Relaxed structures from a DFT study of Ga(NMe2)3 adsorbed on hydroxylated α-Al2O3(0001), with 15.3 bridging OH per nm²

They can include metastable forms and reference structures, such as a clean host or a free molecule. Learned potentials proposed many of the starting structures, and made any amorphous part.

The free adsorbate (C6GaH18N3), relaxed in r2SCAN+rVV10:
28
C6GaH18N3
Ga 0 0 0
C 1.992 -1.534 -1.391
N 0.595 -1.225 -1.199
C -0.278 -1.986 -2.06
H 2.303 -1.356 -2.432
H 2.618 -0.912 -0.75
H 2.215 -2.588 -1.164
H -1.324 -1.752 -1.855
H -0.145 -3.068 -1.91
H -0.086 -1.782 -3.124
C 1.937 -0.531 2.056
N 0.992 0.389 1.468
C 0.921 1.651 2.165
H 1.693 -0.737 3.109
H 2.964 -0.136 2.034
H 1.931 -1.483 1.524
H 1.902 2.147 2.198
H 0.226 2.329 1.667
H 0.587 1.527 3.206
C -2.391 1.38 0.802
N -1.59 0.834 -0.268
C -2.181 1.02 -1.571
H -1.928 1.185 1.77
H -3.396 0.933 0.818
H -2.523 2.468 0.702
H -1.527 0.628 -2.352
H -2.352 2.086 -1.785
H -3.154 0.513 -1.657

A slab (Al49C6GaH39N3O84), relaxed in r2SCAN+rVV10 with the first 35 atoms held:
182
Lattice="12.5758 0 0 -6.2879 10.891 0 0 0 31" pbc="T T F"
Al 0.001 0 5
Al 8.085 1.556 5
Al 3.594 3.112 5
Al -0.897 4.668 5
Al 7.187 6.224 5
Al 2.696 7.78 5
Al -1.796 9.335 5
O 11.002 0.59 5.137
O 1.299 1.069 5.137
O 3.871 1.453 5.137
O 6.511 2.146 5.137
O 9.383 2.625 5.137
O -0.621 3.009 5.137
O 2.019 3.702 5.137
O 4.892 4.181 5.137
O 7.464 4.565 5.137
O -2.472 5.258 5.137
O 0.401 5.737 5.137
O 2.972 6.121 5.137
O 5.612 6.814 5.137
O -4.091 7.293 5.137
O -1.519 7.677 5.137
O 1.121 8.369 5.137
O 3.994 8.848 5.137
O 6.565 9.233 5.137
O -3.37 9.925 5.137
O -0.498 10.404 5.137
O 2.074 10.789 5.137
Al 5.391 1.038 6.002
Al 0.899 2.594 6.002
Al 8.984 4.149 6.002
Al 4.492 5.705 6.002
Al 0.001 7.261 6.002
Al -4.49 8.817 6.002
Al 3.594 10.373 6.002
Al 2.695 0.521 6.28
Al 10.78 2.076 6.282
Al 6.29 3.631 6.28
Al 1.796 5.188 6.282
Al -2.694 6.741 6.282
Al 5.389 8.297 6.282
Al 0.9 9.854 6.281
O 4.277 0.067 7.275
O 6.793 0.558 7.277
O 9.604 0.929 7.28
O -0.214 1.621 7.285
O 2.296 2.114 7.28
O 5.111 2.491 7.274
O 7.872 3.174 7.28
O 10.383 3.672 7.279
O 0.612 4.047 7.276
O 3.379 4.736 7.277
O 5.891 5.226 7.276
O 8.698 5.6 7.279
O -1.119 6.292 7.284
O 1.396 6.783 7.279
O 4.207 7.157 7.28
O 6.968 7.846 7.282
O -3.096 8.341 7.282
O -0.287 8.713 7.28
O 2.481 9.399 7.282
O 4.997 9.889 7.285
O -4.78 10.265 7.277
Al 7.184 6.221 8.148
Al -1.799 9.342 8.144
Al 0.004 -0.001 8.151
Al 8.095 1.552 8.151
Al 3.597 3.116 8.151
Al -0.898 4.668 8.156
Al 2.694 7.775 8.155
Al 5.399 1.041 8.601
Al 0.899 2.597 8.615
Al 8.983 4.147 8.615
Al 4.483 5.703 8.614
Al -0.013 7.267 8.616
Al -4.492 8.812 8.607
Al 3.597 10.364 8.617
O 3.885 1.693 9.438
O 2.203 3.607 9.448
O 8.367 0.115 9.466
O 11.196 0.466 9.471
O 1.116 0.939 9.47
O 6.704 2.023 9.464
O 9.208 2.515 9.467
O -0.619 3.236 9.464
O 4.704 4.076 9.468
O 7.454 4.77 9.462
O -2.296 5.149 9.475
O 0.203 5.64 9.469
O 2.966 6.345 9.466
O 5.787 6.691 9.471
O 8.281 7.178 9.463
O -1.544 7.911 9.469
O 1.301 8.259 9.469
O 3.812 8.738 9.476
O 6.585 9.437 9.502
O -3.207 9.852 9.461
O -0.682 10.3 9.458
Al 2.731 0.591 10.362
Al 10.799 2.072 10.387
Al 6.28 3.599 10.39
Al 1.789 5.189 10.39
Al -2.72 6.753 10.411
Al 5.389 8.277 10.418
Al 0.902 9.851 10.393
Al 8.078 1.566 10.721
Al 3.561 3.142 10.734
Al -0.932 4.71 10.732
Al 7.14 6.182 10.71
Al 2.671 7.797 10.729
Al -1.81 9.364 10.7
Al 6.276 10.879 10.722
O 2.414 2.008 11.516
O -3.057 8.312 11.535
H -4.29 9.598 11.544
O 6.947 0.438 11.613
O 9.623 1.098 11.573
O -0.366 1.536 11.595
H 0.4 2.14 11.576
O 5.105 2.625 11.552
O 7.666 3.08 11.629
O -2.031 3.547 11.617
O 0.61 4.229 11.568
O 3.159 4.657 11.638
O 6.019 5.063 11.605
O 8.692 5.769 11.567
O -1.359 6.234 11.628
O 1.539 6.673 11.609
O 4.204 7.316 11.587
O -0.289 8.874 11.558
O 2.272 9.319 11.633
O 5.178 9.753 11.625
O -2.224 10.878 11.603
H 4.792 0.63 11.652
H 8.412 3.703 11.655
H 3.91 5.274 11.667
H -0.623 6.866 11.676
O 6.727 7.665 11.666
H 7.569 8.126 11.719
H 3.026 9.932 11.662
O -4.755 10.44 11.759
H 7.34 0.142 12.437
H -1.631 3.281 12.449
H 6.397 4.795 12.446
H 1.923 6.389 12.442
H 9.734 1.384 12.48
H 2.49 1.771 12.493
H 5.26 2.838 12.472
H 0.798 4.449 12.48
H 8.873 6.019 12.474
H 4.374 7.599 12.486
H -3.063 8.431 12.536
H -0.139 9.084 12.479
H 5.515 9.543 12.512
H 11.493 0.743 13.438
Ga -4.561 10.479 13.786
H 4.497 1.061 13.974
N 2.42 1.338 14.077
N -3.426 8.955 14.074
H -1.596 9.984 14.11
H 0.508 2.204 14.153
H -3.312 6.865 14.205
H 7.605 7.524 14.156
C 11.452 0.189 14.371
H -1.482 8.248 14.431
H 4.205 10.539 14.412
H 3.978 2.665 14.504
H 1.844 3.3 14.536
C -3.964 7.687 14.545
N 6.273 10.141 14.459
C 3.76 1.589 14.578
C -2.086 9.15 14.61
C 1.47 2.274 14.662
H 11.445 0.905 15.211
H 3.905 1.308 15.633
H -3.992 7.604 15.642
H 1.3 2.118 15.739
H -2.072 9.338 15.695
C 6.242 9.539 15.784
H 5.348 8.911 15.908
H 7.112 8.916 15.968
H 6.207 10.301 16.581

A slab (Al49C6GaH39N3O84), relaxed in r2SCAN+rVV10 with the first 35 atoms held:
182
Lattice="12.5758 0 0 -6.2879 10.891 0 0 0 31" pbc="T T F"
Al 0.001 0 5
Al 8.085 1.556 5
Al 3.594 3.112 5
Al -0.897 4.668 5
Al 7.187 6.224 5
Al 2.696 7.78 5
Al -1.796 9.335 5
O 11.002 0.59 5.137
O 1.299 1.069 5.137
O 3.871 1.453 5.137
O 6.511 2.146 5.137
O 9.383 2.625 5.137
O -0.621 3.009 5.137
O 2.019 3.702 5.137
O 4.892 4.181 5.137
O 7.464 4.565 5.137
O -2.472 5.258 5.137
O 0.401 5.737 5.137
O 2.972 6.121 5.137
O 5.612 6.814 5.137
O -4.091 7.293 5.137
O -1.519 7.677 5.137
O 1.121 8.369 5.137
O 3.994 8.848 5.137
O 6.565 9.233 5.137
O -3.37 9.925 5.137
O -0.498 10.404 5.137
O 2.074 10.789 5.137
Al 5.391 1.038 6.002
Al 0.899 2.594 6.002
Al 8.984 4.149 6.002
Al 4.492 5.705 6.002
Al 0.001 7.261 6.002
Al -4.49 8.817 6.002
Al 3.594 10.373 6.002
Al 2.695 0.521 6.28
Al 10.78 2.075 6.28
Al 6.289 3.631 6.282
Al 1.797 5.187 6.281
Al -2.695 6.741 6.283
Al 5.391 8.297 6.281
Al 0.901 9.853 6.28
O 4.278 0.067 7.278
O 6.789 0.556 7.28
O 9.601 0.93 7.277
O -0.219 1.623 7.274
O 2.3 2.115 7.277
O 5.107 2.487 7.28
O 7.87 3.174 7.282
O 10.38 3.672 7.278
O 0.611 4.047 7.276
O 3.379 4.733 7.277
O 5.892 5.225 7.278
O 8.698 5.6 7.279
O -1.118 6.292 7.283
O 1.397 6.782 7.277
O 4.209 7.154 7.279
O 6.971 7.844 7.279
O -3.093 8.344 7.287
O -0.285 8.714 7.282
O 2.481 9.396 7.279
O 4.995 9.891 7.279
O -4.774 10.266 7.281
Al 7.188 6.223 8.149
Al -1.794 9.342 8.145
Al -0.002 0.003 8.151
Al 8.093 1.55 8.15
Al 3.594 3.114 8.153
Al -0.902 4.669 8.157
Al 2.696 7.773 8.151
Al 5.394 1.039 8.605
Al 0.889 2.607 8.606
Al 8.983 4.144 8.616
Al 4.486 5.699 8.612
Al -0.007 7.259 8.614
Al -4.487 8.82 8.612
Al 3.598 10.365 8.614
O 1.096 0.966 9.437
O 2.206 3.598 9.449
O 8.365 0.111 9.457
O 11.194 0.461 9.47
O 3.883 1.665 9.471
O 6.698 2.024 9.467
O 9.205 2.509 9.466
O -0.625 3.236 9.461
O 4.705 4.068 9.466
O 7.459 4.774 9.466
O -2.298 5.149 9.474
O 0.207 5.634 9.466
O 2.969 6.341 9.462
O 5.793 6.689 9.469
O 8.286 7.184 9.469
O -1.535 7.904 9.467
O 1.305 8.253 9.464
O 3.814 8.736 9.469
O 6.575 9.437 9.474
O -3.174 9.861 9.478
O -0.69 10.301 9.479
Al 2.657 0.582 10.361
Al 10.8 2.061 10.391
Al 6.285 3.601 10.39
Al 1.792 5.183 10.389
Al -2.714 6.749 10.415
Al 5.396 8.283 10.393
Al 0.911 9.838 10.386
Al 8.082 1.558 10.719
Al 3.56 3.128 10.732
Al -0.931 4.698 10.729
Al 7.145 6.192 10.714
Al 2.678 7.792 10.724
Al -1.797 9.334 10.7
Al -6.277 10.887 10.731
O 2.434 1.998 11.539
O 6.933 0.423 11.567
O 9.619 1.08 11.566
O -0.398 1.526 11.609
H 0.366 2.13 11.635
O 5.102 2.646 11.585
O 7.669 3.074 11.624
O -2.04 3.543 11.613
O 0.613 4.221 11.567
O 3.166 4.652 11.63
O 6.032 5.067 11.615
O 8.694 5.774 11.58
O -1.35 6.222 11.623
O 1.547 6.667 11.605
O 4.217 7.313 11.568
O -3.035 8.3 11.551
O -0.275 8.86 11.568
O 2.276 9.312 11.623
H -4.317 9.613 11.553
O 5.186 9.756 11.623
O -4.697 10.504 11.596
H 4.957 0.582 11.657
H 8.426 3.683 11.656
H 3.912 5.274 11.653
H -0.615 6.856 11.682
O 6.734 7.685 11.663
H 7.585 8.134 11.73
H 3.015 9.942 11.657
O -2.093 10.861 11.782
H 7.204 0.145 12.446
H -1.648 3.264 12.444
H 6.443 4.798 12.441
H 1.921 6.39 12.444
H 9.774 1.32 12.479
H 2.559 1.75 12.507
H 5.18 3.022 12.463
H 0.793 4.456 12.477
H 8.887 6.033 12.482
H 4.382 7.564 12.477
H -0.109 9.124 12.477
H 5.569 9.486 12.461
H -2.887 8.403 12.556
H 6.436 1.753 13.416
H 0.875 0.337 13.817
Ga -2.322 10.764 13.784
N 2.726 1.279 14.104
H -1.961 6.993 14.127
N -2.796 8.931 14.074
H -4.878 9.224 14.087
H 8.203 7.553 14.335
C 6.511 1.311 14.406
H 0.777 1.981 14.423
H -0.801 8.304 14.368
C 1.346 1.043 14.498
H 4.292 2.623 14.535
N 5.678 0.133 14.551
H 7.573 1.057 14.568
C -1.818 7.979 14.591
C -4.124 8.6 14.566
H 2.668 3.302 14.671
C 3.272 2.402 14.852
H 6.277 2.09 15.154
H 1.244 0.683 15.534
H -1.895 7.848 15.68
H -4.218 8.719 15.656
H 3.294 2.233 15.94
C -0.563 10.612 15.947
H -1.266 9.807 16.156
H 0.441 10.255 16.221
H 5.487 0.553 16.631

A slab (Al49C6GaH39N3O84), relaxed in r2SCAN+rVV10 with the first 35 atoms held:
182
Lattice="12.5758 0 0 -6.2879 10.891 0 0 0 31" pbc="T T F"
Al 0.001 0 5
Al 8.085 1.556 5
Al 3.594 3.112 5
Al -0.897 4.668 5
Al 7.187 6.224 5
Al 2.696 7.78 5
Al -1.796 9.335 5
O 11.002 0.59 5.137
O 1.299 1.069 5.137
O 3.871 1.453 5.137
O 6.511 2.146 5.137
O 9.383 2.625 5.137
O -0.621 3.009 5.137
O 2.019 3.702 5.137
O 4.892 4.181 5.137
O 7.464 4.565 5.137
O -2.472 5.258 5.137
O 0.401 5.737 5.137
O 2.972 6.121 5.137
O 5.612 6.814 5.137
O -4.091 7.293 5.137
O -1.519 7.677 5.137
O 1.121 8.369 5.137
O 3.994 8.848 5.137
O 6.565 9.233 5.137
O -3.37 9.925 5.137
O -0.498 10.404 5.137
O 2.074 10.789 5.137
Al 5.391 1.038 6.002
Al 0.899 2.594 6.002
Al 8.984 4.149 6.002
Al 4.492 5.705 6.002
Al 0.001 7.261 6.002
Al -4.49 8.817 6.002
Al 3.594 10.373 6.002
Al 2.695 0.521 6.279
Al 10.78 2.076 6.282
Al 6.29 3.631 6.28
Al 1.796 5.188 6.282
Al -2.695 6.741 6.282
Al 5.389 8.297 6.282
Al 0.9 9.854 6.28
O 4.277 0.067 7.275
O 6.793 0.558 7.276
O 9.603 0.93 7.279
O -0.214 1.621 7.284
O 2.296 2.114 7.28
O 5.111 2.491 7.274
O 7.872 3.174 7.28
O 10.383 3.672 7.279
O 0.612 4.047 7.276
O 3.378 4.735 7.277
O 5.89 5.226 7.276
O 8.697 5.6 7.279
O -1.118 6.292 7.284
O 1.396 6.783 7.279
O 4.206 7.156 7.28
O 6.968 7.845 7.281
O -3.096 8.341 7.281
O -0.287 8.713 7.28
O 2.481 9.399 7.282
O 4.997 9.889 7.284
O -4.78 10.265 7.277
Al 7.184 6.221 8.148
Al -1.799 9.341 8.143
Al 0.003 -0.001 8.15
Al 8.094 1.552 8.15
Al 3.597 3.116 8.152
Al -0.898 4.668 8.156
Al 2.694 7.775 8.155
Al 5.399 1.041 8.601
Al 0.899 2.596 8.614
Al 8.982 4.147 8.614
Al 4.483 5.703 8.614
Al -0.012 7.266 8.616
Al -4.493 8.812 8.606
Al 3.596 10.364 8.616
O 3.885 1.692 9.438
O 2.203 3.606 9.45
O 8.367 0.115 9.464
O 11.196 0.467 9.468
O 1.116 0.938 9.469
O 6.704 2.023 9.464
O 9.207 2.515 9.466
O -0.62 3.236 9.463
O 4.703 4.075 9.468
O 7.454 4.769 9.461
O -2.297 5.149 9.474
O 0.203 5.64 9.469
O 2.966 6.345 9.467
O 5.786 6.691 9.471
O 8.28 7.178 9.462
O -1.544 7.91 9.468
O 1.301 8.259 9.469
O 3.811 8.738 9.475
O 6.583 9.436 9.499
O -3.207 9.852 9.46
O -0.682 10.3 9.457
Al 2.73 0.589 10.361
Al 10.798 2.072 10.385
Al 6.28 3.598 10.389
Al 1.789 5.189 10.39
Al -2.721 6.753 10.409
Al 5.388 8.278 10.419
Al 0.902 9.851 10.392
Al 8.078 1.566 10.72
Al 3.56 3.141 10.736
Al -0.933 4.71 10.731
Al 7.138 6.182 10.709
Al 2.671 7.797 10.728
Al -1.81 9.364 10.699
Al 6.274 10.878 10.72
O 2.413 2.006 11.518
O -3.057 8.312 11.532
H -4.289 9.595 11.538
O 6.948 0.438 11.613
H 4.792 0.631 11.649
O 9.624 1.098 11.57
O -0.365 1.536 11.592
H 0.4 2.141 11.571
O 5.105 2.624 11.552
O 7.666 3.08 11.629
O -2.032 3.547 11.616
O 0.609 4.229 11.569
O 3.159 4.656 11.638
O 6.018 5.063 11.605
O 8.691 5.769 11.566
O -1.36 6.234 11.628
O 1.539 6.672 11.61
O 4.203 7.317 11.588
O -0.29 8.875 11.559
O 2.273 9.319 11.632
O 5.175 9.755 11.621
O -2.223 10.878 11.602
H 8.412 3.702 11.653
H 3.909 5.273 11.668
H -0.625 6.868 11.676
O 6.727 7.665 11.664
H 7.568 8.129 11.71
H 3.03 9.93 11.656
O -4.756 10.436 11.755
H 7.344 0.141 12.436
H -1.632 3.28 12.447
H 6.399 4.794 12.444
H 1.926 6.389 12.441
H 9.739 1.375 12.479
H 2.475 1.763 12.492
H 5.262 2.837 12.472
H 0.793 4.456 12.48
H 8.872 6.02 12.472
H 4.372 7.61 12.484
H -3.066 8.428 12.534
H -0.142 9.093 12.479
H 5.508 9.563 12.518
H 11.52 0.818 13.454
Ga -4.591 10.456 13.785
H 4.464 1.035 13.954
N 2.388 1.316 14.083
H 7.624 7.468 14.098
N -3.442 8.94 14.072
H -1.623 9.986 14.128
H 0.485 2.2 14.18
H -3.28 6.854 14.205
H 4.172 10.595 14.337
C 11.439 0.209 14.351
H -1.495 8.248 14.431
N 6.217 10.108 14.396
H 3.954 2.639 14.491
H 1.835 3.284 14.54
C -3.965 7.659 14.525
C 3.736 1.563 14.568
C -2.107 9.143 14.618
C 1.454 2.262 14.676
H 11.444 0.867 15.236
H 3.893 1.281 15.621
H -4.028 7.572 15.62
H 5.149 8.861 15.718
H -2.1 9.319 15.704
C 6.102 9.408 15.667
H 1.296 2.114 15.756
H 6.901 8.689 15.815
H 6.111 10.101 16.525

A slab (Al49C6GaH39N3O84), relaxed in r2SCAN+rVV10 with the first 35 atoms held:
182
Lattice="12.5758 0 0 -6.2879 10.891 0 0 0 31" pbc="T T F"
Al 0.001 0 5
Al 8.085 1.556 5
Al 3.594 3.112 5
Al -0.897 4.668 5
Al 7.187 6.224 5
Al 2.696 7.78 5
Al -1.796 9.335 5
O 11.002 0.59 5.137
O 1.299 1.069 5.137
O 3.871 1.453 5.137
O 6.511 2.146 5.137
O 9.383 2.625 5.137
O -0.621 3.009 5.137
O 2.019 3.702 5.137
O 4.892 4.181 5.137
O 7.464 4.565 5.137
O -2.472 5.258 5.137
O 0.401 5.737 5.137
O 2.972 6.121 5.137
O 5.612 6.814 5.137
O -4.091 7.293 5.137
O -1.519 7.677 5.137
O 1.121 8.369 5.137
O 3.994 8.848 5.137
O 6.565 9.233 5.137
O -3.37 9.925 5.137
O -0.498 10.404 5.137
O 2.074 10.789 5.137
Al 5.391 1.038 6.002
Al 0.899 2.594 6.002
Al 8.984 4.149 6.002
Al 4.492 5.705 6.002
Al 0.001 7.261 6.002
Al -4.49 8.817 6.002
Al 3.594 10.373 6.002
Al 2.697 0.519 6.28
Al 10.78 2.075 6.28
Al 6.288 3.631 6.279
Al 1.798 5.188 6.283
Al -2.694 6.743 6.28
Al 5.39 8.297 6.283
Al 0.899 9.853 6.281
O 4.277 0.063 7.28
O 6.789 0.557 7.277
O 9.6 0.932 7.281
O -0.214 1.621 7.282
O 2.296 2.112 7.282
O 5.106 2.487 7.277
O 7.865 3.178 7.273
O 10.385 3.67 7.279
O 0.613 4.042 7.283
O 3.376 4.731 7.281
O 5.889 5.227 7.278
O 8.697 5.6 7.277
O -1.113 6.289 7.278
O 1.401 6.782 7.28
O 4.208 7.156 7.277
O 6.971 7.845 7.279
O -3.092 8.337 7.276
O -0.282 8.711 7.279
O 2.479 9.402 7.28
O 4.992 9.9 7.284
O -4.772 10.271 7.279
Al 0.007 0 8.146
Al 8.081 1.556 8.145
Al 3.597 3.11 8.152
Al -0.898 4.671 8.153
Al 7.183 6.224 8.152
Al 2.699 7.78 8.153
Al -1.793 9.33 8.151
Al 5.386 1.033 8.612
Al 0.899 2.592 8.612
Al 8.974 4.159 8.603
Al 4.49 5.706 8.615
Al 0.001 7.258 8.613
Al -4.491 8.812 8.612
Al 3.597 10.374 8.618
O 9.174 2.52 9.436
O 6.561 9.454 9.45
O 8.368 0.121 9.47
O 11.195 0.513 9.486
O 1.101 0.966 9.489
O 3.866 1.671 9.461
O 6.689 2.027 9.467
O -0.615 3.21 9.483
O 2.2 3.586 9.472
O 4.704 4.07 9.464
O 7.459 4.787 9.461
O -2.284 5.144 9.456
O 0.214 5.624 9.466
O 2.972 6.341 9.467
O 5.794 6.701 9.469
O 8.302 7.183 9.463
O -1.517 7.894 9.464
O 1.305 8.253 9.47
O 3.806 8.74 9.459
O -3.18 9.807 9.461
O -0.679 10.295 9.466
Al 10.726 2.095 10.346
Al 2.707 0.503 10.388
Al 6.286 3.625 10.388
Al 1.8 5.182 10.389
Al -2.691 6.733 10.386
Al 5.388 8.297 10.417
Al 0.904 9.848 10.39
Al 8.057 1.569 10.718
Al 3.572 3.122 10.724
Al -0.921 4.671 10.731
Al 7.164 6.241 10.721
Al 2.676 7.795 10.724
Al -1.811 9.346 10.723
Al 6.281 10.87 10.709
O 10.531 3.526 11.539
O 5.121 9.788 11.543
O -4.749 10.405 11.548
O 6.946 0.439 11.617
O 9.615 1.144 11.594
O 2.435 1.982 11.585
O 5.112 2.646 11.566
O 7.665 3.097 11.618
H 8.405 3.728 11.62
O 0.621 4.22 11.585
O 3.173 4.644 11.625
O 6.035 5.106 11.602
O 8.706 5.757 11.568
O -1.321 6.194 11.632
O 1.554 6.662 11.618
O 4.208 7.324 11.585
O 6.763 7.752 11.624
O -2.934 8.212 11.61
O -0.269 8.873 11.57
O 2.282 9.324 11.623
H 3.054 9.918 11.624
O -2.215 10.867 11.624
H 4.82 0.597 11.659
H 0.456 2.102 11.706
H 3.929 5.255 11.659
H -0.57 6.811 11.655
H 7.495 8.389 11.668
O -0.306 1.49 11.823
H 7.354 0.154 12.438
H 9.699 1.608 12.438
H 6.409 4.832 12.443
H 1.974 6.383 12.436
H -2.541 7.932 12.441
H 2.729 1.698 12.456
H 5.271 2.886 12.479
H 10.549 3.251 12.48
H 0.716 4.602 12.458
H 8.861 6.042 12.469
H 4.383 7.647 12.47
H -0.111 9.136 12.477
H 5.34 9.801 12.517
H -4.56 10.593 12.468
H 1.854 3.314 13.397
Ga -0.514 1.271 13.808
H 3.461 10.091 13.972
N 10.574 2.451 14.112
H -0.722 4.13 14.121
N 5.553 10.298 14.124
H 6.721 8.544 14.153
H 8.984 1.084 14.383
C 1.825 3.018 14.441
H 4.317 8.634 14.461
H -4.956 10.043 14.466
N 1.105 1.777 14.632
H -2.378 4.461 14.628
C 6.675 9.526 14.644
C 4.295 9.729 14.576
C -1.565 3.724 14.683
C 9.382 2 14.821
H 8.595 2.762 14.752
H 2.87 2.908 14.773
H 1.409 3.854 15.035
H 4.077 9.925 15.637
H -1.26 3.643 15.737
H 6.6 9.355 15.728
H 9.562 1.806 15.89
C 1.097 1.456 16.051
H 0.479 0.583 16.263
H 2.114 1.239 16.412
H 0.714 2.289 16.667

A slab (Al49C6GaH39N3O84), relaxed in r2SCAN+rVV10 with the first 35 atoms held:
182
Lattice="12.5758 0 0 -6.2879 10.891 0 0 0 31" pbc="T T F"
Al 0.001 0 5
Al 8.085 1.556 5
Al 3.594 3.112 5
Al -0.897 4.668 5
Al 7.187 6.224 5
Al 2.696 7.78 5
Al -1.796 9.335 5
O 11.002 0.59 5.137
O 1.299 1.069 5.137
O 3.871 1.453 5.137
O 6.511 2.146 5.137
O 9.383 2.625 5.137
O -0.621 3.009 5.137
O 2.019 3.702 5.137
O 4.892 4.181 5.137
O 7.464 4.565 5.137
O -2.472 5.258 5.137
O 0.401 5.737 5.137
O 2.972 6.121 5.137
O 5.612 6.814 5.137
O -4.091 7.293 5.137
O -1.519 7.677 5.137
O 1.121 8.369 5.137
O 3.994 8.848 5.137
O 6.565 9.233 5.137
O -3.37 9.925 5.137
O -0.498 10.404 5.137
O 2.074 10.789 5.137
Al 5.391 1.038 6.002
Al 0.899 2.594 6.002
Al 8.984 4.149 6.002
Al 4.492 5.705 6.002
Al 0.001 7.261 6.002
Al -4.49 8.817 6.002
Al 3.594 10.373 6.002
Al 2.695 0.521 6.281
Al 10.781 2.075 6.281
Al 6.289 3.631 6.28
Al 1.797 5.186 6.281
Al -2.694 6.742 6.281
Al 5.391 8.299 6.281
Al 0.899 9.854 6.28
O 4.274 0.065 7.279
O 6.79 0.558 7.276
O 9.6 0.932 7.278
O -0.217 1.623 7.28
O 2.297 2.117 7.275
O 5.108 2.488 7.276
O 7.869 3.176 7.281
O 10.382 3.672 7.279
O 0.613 4.048 7.277
O 3.377 4.735 7.276
O 5.891 5.227 7.275
O 8.699 5.601 7.282
O -1.116 6.291 7.285
O 1.398 6.783 7.28
O 4.208 7.156 7.28
O 6.971 7.844 7.281
O -3.093 8.338 7.283
O -0.286 8.711 7.281
O 2.479 9.399 7.28
O 4.995 9.893 7.278
O -4.775 10.266 7.28
Al 8.088 1.551 8.149
Al 3.594 3.112 8.149
Al 7.185 6.222 8.149
Al -1.797 9.338 8.148
Al 0.003 0.003 8.155
Al -0.896 4.666 8.154
Al 2.697 7.777 8.15
Al 5.386 1.041 8.609
Al 0.899 2.596 8.614
Al 8.98 4.146 8.612
Al 4.486 5.702 8.608
Al -0.005 7.263 8.613
Al -4.492 8.821 8.61
Al 3.598 10.371 8.61
O 8.367 0.117 9.461
O 11.192 0.466 9.467
O 1.111 0.96 9.458
O 3.867 1.68 9.452
O 6.699 2.025 9.466
O 9.203 2.517 9.465
O -0.619 3.241 9.465
O 2.204 3.603 9.459
O 4.705 4.075 9.454
O 7.456 4.778 9.464
O -2.292 5.147 9.47
O 0.208 5.638 9.472
O 2.973 6.342 9.468
O 5.793 6.695 9.467
O 8.29 7.187 9.474
O -1.529 7.906 9.475
O 1.304 8.256 9.469
O 3.81 8.743 9.466
O 6.57 9.441 9.472
O -3.191 9.821 9.48
O -0.677 10.298 9.457
Al 2.695 0.553 10.413
Al 10.793 2.068 10.379
Al 6.279 3.605 10.394
Al 1.796 5.183 10.391
Al -2.705 6.744 10.375
Al 5.395 8.29 10.385
Al 0.907 9.851 10.383
Al 0.007 0.003 10.73
Al 8.073 1.571 10.72
Al 3.58 3.128 10.717
Al -0.924 4.701 10.732
Al 7.144 6.198 10.718
Al 2.675 7.794 10.72
Al -1.804 9.381 10.709
O 4.09 0.003 11.613
O 6.952 0.433 11.606
H 4.815 0.65 11.644
O 9.615 1.092 11.566
O -0.417 1.543 11.595
O 2.42 2.036 11.556
H 0.349 2.144 11.619
O 5.113 2.655 11.559
O 7.671 3.091 11.627
O -2.039 3.557 11.619
H 8.426 3.702 11.639
O 0.616 4.24 11.589
O 3.185 4.645 11.643
O 6.014 5.088 11.596
H 3.943 5.257 11.64
O 8.705 5.777 11.558
O -1.347 6.239 11.627
O 1.554 6.664 11.609
O 4.218 7.336 11.576
O -2.998 8.287 11.622
O -0.284 8.875 11.572
O 2.277 9.315 11.63
O 5.176 9.764 11.625
H 3.023 9.938 11.649
O -4.748 10.557 11.646
H -0.592 6.852 11.651
O 6.75 7.708 11.652
H 7.591 8.18 11.659
H -4.319 9.725 11.866
H 7.357 0.142 12.427
H -1.618 3.258 12.429
H 1.931 6.371 12.442
H 5.601 9.501 12.446
H 9.785 1.36 12.469
H 2.552 1.779 12.48
H 5.207 2.984 12.469
H 0.806 4.53 12.483
H 6.322 4.802 12.459
H 8.894 5.944 12.48
H 4.342 7.702 12.452
H -2.613 7.99 12.452
H -0.124 9.163 12.47
H 0.501 1.261 13.822
H 3.894 6.172 13.801
H 5.304 1.217 13.902
H 6.858 2.036 13.944
H 0.615 2.996 14.096
H 2.452 7.046 14.343
H -3.824 10.726 14.256
C 5.886 1.962 14.445
N 5.23 3.266 14.389
H 7.059 4.296 14.388
C 0.907 2.023 14.495
N 2.354 1.912 14.57
Ga 3.398 3.411 14.618
C 3.185 6.274 14.624
H 5.656 5.286 14.833
C 6.102 4.297 14.931
N 2.529 5.01 14.874
C 2.746 0.584 15.009
H 3.819 0.516 15.168
H 6.051 1.613 15.476
H 0.434 1.896 15.482
H 3.722 6.665 15.504
H 0.712 5.799 15.588
C 1.519 5.124 15.909
H 2.249 0.318 15.954
H 6.345 4.137 15.993
H 1.074 4.154 16.13
H 1.924 5.529 16.85
